Relaxed surfaces of CoRh3 (P63/mmc)

Miller indices refer to the conventional cell with roughly a = 5.3 Å, c = 4.3 Å. A slab's termination, or an adsorbate's site, needn't be the most stable one. Unless it was free, the lattice is the bulk crystal's, which may come from another functional.

A (0001) slab (6 Co and 18 Rh atoms, net moment 25.2 μB), relaxed in r2SCAN:
24
Lattice="5.3342 0 0 -2.6671 4.6195 0 0 0 25.0759" pbc="T T F"
Rh 1.35 0.78 7.21
Rh 3.984 0.78 7.21
Rh 2.667 3.06 7.21
Co 0 3.08 7.274
Co 2.667 1.54 9.294
Rh 0 1.551 9.326
Rh -1.324 3.844 9.326
Rh 1.324 3.844 9.326
Rh 1.347 0.778 11.462
Rh 3.987 0.778 11.462
Co 0 3.08 11.456
Rh 2.667 3.064 11.462
Co 2.667 1.54 13.619
Rh 0 1.556 13.614
Rh -1.32 3.842 13.614
Rh 1.32 3.842 13.614
Rh 1.343 0.775 15.75
Rh 3.991 0.775 15.75
Co 0 3.08 15.782
Rh 2.667 3.069 15.75
Co 2.667 1.54 17.802
Rh 0 1.559 17.865
Rh -1.317 3.84 17.865
Rh 1.317 3.84 17.865

A (10-10) slab (6 Co and 18 Rh atoms, net moment 26.1 μB), relaxed in r2SCAN:
24
Lattice="4.2943 0 0 0 5.3342 0 0 0 26.6937" pbc="T T F"
Rh 1.074 0 7.218
Co 1.074 2.667 7.319
Rh 3.221 1.372 7.943
Rh 3.221 3.962 7.943
Rh 1.074 1.343 9.53
Rh 1.074 3.991 9.53
Rh 3.221 0 10.281
Co 3.221 2.667 10.251
Co 1.074 0 11.807
Rh 1.074 2.667 11.799
Rh 3.221 1.319 12.562
Rh 3.221 4.015 12.562
Rh 1.074 1.319 14.132
Rh 1.074 4.015 14.132
Co 3.221 0 14.886
Rh 3.221 2.667 14.895
Rh 1.074 0 16.413
Co 1.074 2.667 16.442
Rh 3.221 1.343 17.164
Rh 3.221 3.991 17.164
Rh 1.074 1.372 18.751
Rh 1.074 3.962 18.751
Co 3.221 2.667 19.374
Rh 3.221 0 19.476

A (20-21) slab (12 Co and 36 Rh atoms, net moment 50.9 μB), relaxed in r2SCAN:
48
Lattice="5.3342 0 0 2.6671 9.7522 0 0 0 24.8654" pbc="T T F"
Rh 2.667 4.296 7.23
Rh 4.043 9.2 7.228
Rh 6.625 9.2 7.228
Co 5.334 4.275 7.291
Rh 5.334 1.694 7.502
Rh 3.999 6.548 7.524
Rh 6.669 6.548 7.524
Co 2.667 1.707 7.58
Rh 1.357 3.202 9.219
Rh 3.977 3.202 9.219
Rh 2.667 8.074 9.212
Co 5.334 8.084 9.186
Co 2.667 5.452 9.492
Rh 5.334 5.5 9.515
Rh 1.337 0.575 9.566
Rh 3.998 0.575 9.566
Rh 3.984 6.99 11.241
Rh 6.685 6.99 11.241
Co 2.667 2.102 11.253
Rh 5.334 2.099 11.281
Rh 1.345 4.365 11.589
Rh 3.989 4.365 11.589
Co 2.667 9.233 11.598
Rh 5.334 9.248 11.569
Rh 1.322 1.011 13.277
Rh 4.012 1.011 13.277
Co 2.667 5.895 13.268
Rh 5.334 5.88 13.296
Rh 2.667 3.277 13.585
Co 5.334 3.274 13.613
Rh 3.984 8.138 13.624
Rh 6.685 8.138 13.624
Rh 1.331 4.801 15.299
Rh 4.004 4.801 15.299
Rh 5.334 9.628 15.351
Co 2.667 9.676 15.373
Rh 1.31 2.174 15.646
Rh 4.024 2.174 15.646
Co 5.334 7.044 15.679
Rh 2.667 7.054 15.653
Co 5.334 3.669 17.285
Rh 3.999 8.58 17.341
Rh 6.669 8.58 17.341
Rh 2.667 3.682 17.363
Co 2.667 1.101 17.575
Rh 5.334 1.08 17.636
Rh 4.043 5.928 17.637
Rh 6.625 5.928 17.637

A (30-31) slab (16 Co and 48 Rh atoms, net moment 68.1 μB), relaxed in r2SCAN:
64
Lattice="5.3342 0 0 2.6671 13.6862 0 0 0 25.244" pbc="T T F"
Rh 2.667 11.146 7.239
Rh 4.044 8.9 7.263
Rh 6.624 8.9 7.263
Co 5.334 11.147 7.309
Rh 1.333 6.329 7.937
Rh 4.001 6.329 7.937
Rh 2.667 4.065 7.973
Co 5.334 4.069 8.039
Rh 5.334 1.56 8.602
Rh 4.035 12.961 8.599
Rh 6.634 12.961 8.599
Co 2.667 1.556 8.688
Rh 2.667 8.083 9.378
Co 5.334 8.099 9.358
Rh 4.002 10.381 9.395
Rh 6.666 10.381 9.395
Rh 1.356 3.285 10.103
Rh 3.978 3.285 10.103
Co 2.667 5.542 10.051
Rh 5.334 5.59 10.066
Rh 1.341 0.752 10.813
Rh 3.993 0.752 10.813
Rh 2.667 12.161 10.806
Co 5.334 12.168 10.76
Rh 3.985 7.337 11.534
Rh 6.684 7.337 11.534
Co 2.667 9.613 11.54
Rh 5.334 9.621 11.524
Co 2.667 2.514 12.266
Rh 5.334 2.512 12.305
Rh 1.349 4.788 12.289
Rh 3.985 4.788 12.289
Rh 5.334 13.657 12.939
Rh 3.985 11.381 12.955
Rh 6.684 11.381 12.955
Co 2.667 13.655 12.978
Rh 5.334 6.549 13.72
Co 2.667 6.556 13.704
Rh 3.985 8.833 13.71
Rh 6.684 8.833 13.71
Rh 1.326 1.732 14.431
Rh 4.008 1.732 14.431
Rh 2.667 4.008 14.438
Co 5.334 4.001 14.483
Rh 3.978 12.885 15.141
Rh 6.69 12.885 15.141
Co 2.667 10.628 15.193
Rh 5.334 10.579 15.178
Rh 1.332 5.788 15.849
Rh 4.002 5.788 15.849
Rh 2.667 8.086 15.866
Co 5.334 8.07 15.886
Rh 2.667 0.923 16.642
Co 5.334 0.927 16.556
Rh 1.3 3.208 16.645
Rh 4.035 3.208 16.645
Co 5.334 12.101 17.205
Rh 4.001 9.84 17.307
Rh 6.667 9.84 17.307
Rh 2.667 12.104 17.271
Co 5.334 5.022 17.935
Rh 2.667 5.024 18.005
Rh 4.044 7.269 17.981
Rh 6.624 7.269 17.981
